Relaxed structures: In(101) on HfO2(210) (polar orthorhombic hafnia structure)

The metal film is strained to fit the substrate, and the learned potential PET-MAD placed it. DFT then relaxed the substrate's upper half and the film's two nearest planes, with the rest of the film rigid.

The strained film alone (48 In atoms), relaxed in r2SCAN+rVV10:
48
Lattice="0 10.0897 0 -11.3171 0 0 0 0 30.2031" pbc="T T F"
In -8.246 6.286 16.291
In -5.819 7.942 16.325
In -6.178 0.79 16.364
In -7.178 3.541 16.446
In -9.05 9.455 16.437
In -4.266 4.757 16.51
In -11.152 6.886 16.483
In -3.273 1.676 16.581
In -10.105 2.462 16.623
In -1.268 4.219 16.562
In -2.853 7.589 16.591
In -0.818 9.956 16.684
In -5.272 1.266 19.27
In -8.239 2.888 19.279
In -2.51 2.973 19.31
In -5.468 4.589 19.301
In -10.911 4.699 19.278
In -2.508 6.206 19.29
In -8.177 6.351 19.304
In -5.347 7.912 19.298
In -10.974 8.09 19.289
In -2.609 9.57 19.311
In -8.082 9.708 19.279
In -11.082 1.278 19.383
In -7.53 1.295 21.929
In -1.871 1.295 21.929
In -10.359 2.977 21.929
In -4.701 2.977 21.929
In -7.53 4.659 21.929
In -1.871 4.659 21.929
In -10.359 6.34 21.929
In -4.701 6.34 21.929
In -7.53 8.022 21.929
In -1.871 8.022 21.929
In -10.359 9.703 21.929
In -4.701 9.703 21.929
In -9.508 1.459 24.628
In -3.849 1.459 24.628
In -6.679 3.14 24.628
In -1.02 3.14 24.628
In -9.508 4.822 24.628
In -3.849 4.822 24.628
In -6.679 6.504 24.628
In -1.02 6.504 24.628
In -9.508 8.185 24.628
In -3.849 8.185 24.628
In -6.679 9.867 24.628
In -1.02 9.867 24.628

The substrate's slab alone (32 Hf and 64 O atoms), relaxed in r2SCAN+rVV10:
96
Lattice="0 10.0897 0 -11.3171 0 0 0 0 30.2031" pbc="T T F"
O -1.118 0.884 5.508
O -6.917 1.157 5.5
O -1.118 5.929 5.508
O -6.917 6.202 5.5
Hf -5.376 0.134 6.146
Hf -5.376 5.179 6.146
O -3.789 1.349 6.277
Hf -11.105 2.067 6.302
O -3.789 6.394 6.277
Hf -11.105 7.112 6.302
O -9.489 0.938 6.467
O -3.675 3.916 6.505
O -9.489 5.983 6.467
O -3.675 8.96 6.505
O -9.479 3.449 6.583
O -9.479 8.494 6.583
Hf -7.842 2.287 6.874
O -6.132 3.438 6.861
Hf -7.842 7.332 6.874
O -6.132 8.482 6.861
Hf -2.191 0.112 7.008
Hf -2.191 5.156 7.008
O -0.951 3.43 7.223
O -0.951 8.475 7.223
Hf -4.301 2.605 7.928
Hf -4.301 7.65 7.928
O -5.636 0.897 7.959
O -0.269 0.979 8.012
O -5.636 5.942 7.959
O -0.269 6.024 8.012
Hf -9.731 4.888 8.193
Hf -9.731 9.933 8.193
O -8.145 1.214 8.583
O -8.145 6.259 8.583
O -2.804 1.268 8.686
O -2.804 6.312 8.686
O -8.065 3.75 8.79
O -8.065 8.795 8.79
O -2.764 3.77 8.994
O -2.764 8.815 8.994
Hf -1.077 2.526 9.221
Hf -1.077 7.571 9.221
O -10.512 3.243 9.258
O -10.512 8.287 9.258
Hf -6.578 0.004 9.523
O -5.469 3.215 9.529
Hf -6.578 5.049 9.523
O -5.469 8.26 9.529
O -9.978 0.719 10.227
O -9.978 5.764 10.227
Hf -8.824 2.461 10.269
Hf -8.824 7.506 10.269
Hf -2.938 0.076 10.544
O -4.855 0.732 10.54
Hf -2.938 5.121 10.544
O -4.855 5.777 10.54
O -1.276 1.29 10.828
O -1.276 6.334 10.828
O -7.314 1.208 11.026
O -7.314 6.253 11.026
O -1.254 3.833 11.115
O -1.254 8.877 11.115
O -7.239 3.716 11.227
O -7.239 8.761 11.227
Hf -5.631 2.382 11.606
Hf -5.631 7.427 11.606
O -9.746 3.425 11.828
O -3.779 3.546 11.771
O -9.746 8.47 11.828
O -3.779 8.591 11.771
Hf -11.071 0.096 11.896
Hf -11.071 5.141 11.896
O -3.114 0.966 12.556
O -3.114 6.011 12.557
Hf -1.872 2.673 12.795
Hf -1.872 7.718 12.795
O -9.25 0.923 12.906
Hf -7.524 4.81 12.918
O -9.25 5.967 12.906
Hf -7.524 9.855 12.918
O -5.9 0.946 13.217
O -5.9 5.99 13.217
O -0.392 1.417 13.306
O -5.874 3.48 13.33
O -0.392 6.462 13.306
O -5.874 8.525 13.33
O -0.257 3.894 13.53
Hf -4.266 4.628 13.467
O -0.257 8.939 13.53
Hf -4.266 9.673 13.467
Hf -9.996 2.667 13.642
Hf -9.996 7.711 13.642
O -2.933 3.461 14.286
O -8.461 3.691 14.293
O -2.933 8.506 14.286
O -8.461 8.736 14.293

The strained film alone (48 In atoms), relaxed in r2SCAN+rVV10:
48
Lattice="0 10.0897 0 -11.3171 0 0 0 0 30.2031" pbc="T T F"
In -9.05 0.474 16.601
In -3.392 0.474 16.601
In -6.221 2.156 16.601
In -0.563 2.156 16.601
In -9.05 3.837 16.601
In -3.392 3.837 16.601
In -6.221 5.519 16.601
In -0.563 5.519 16.601
In -9.05 7.201 16.601
In -3.392 7.201 16.601
In -6.221 8.882 16.601
In -0.563 8.882 16.601
In -11.019 0.591 19.318
In -5.361 0.591 19.318
In -8.19 2.273 19.318
In -2.531 2.273 19.318
In -11.019 3.955 19.318
In -5.361 3.955 19.318
In -8.19 5.636 19.318
In -2.531 5.636 19.318
In -11.019 7.318 19.318
In -5.361 7.318 19.318
In -8.19 8.999 19.318
In -2.531 8.999 19.318
In -7.34 0.776 21.942
In -1.681 0.776 21.942
In -10.169 2.458 21.942
In -4.511 2.458 21.942
In -7.34 4.139 21.942
In -1.681 4.139 21.942
In -10.169 5.821 21.942
In -4.511 5.821 21.942
In -7.34 7.502 21.942
In -1.681 7.502 21.942
In -10.169 9.184 21.942
In -4.511 9.184 21.942
In -9.318 0.939 24.641
In -3.659 0.939 24.641
In -6.488 2.621 24.641
In -0.83 2.621 24.641
In -9.318 4.303 24.641
In -3.659 4.303 24.641
In -6.488 5.984 24.641
In -0.83 5.984 24.641
In -9.318 7.666 24.641
In -3.659 7.666 24.641
In -6.488 9.347 24.641
In -0.83 9.347 24.641
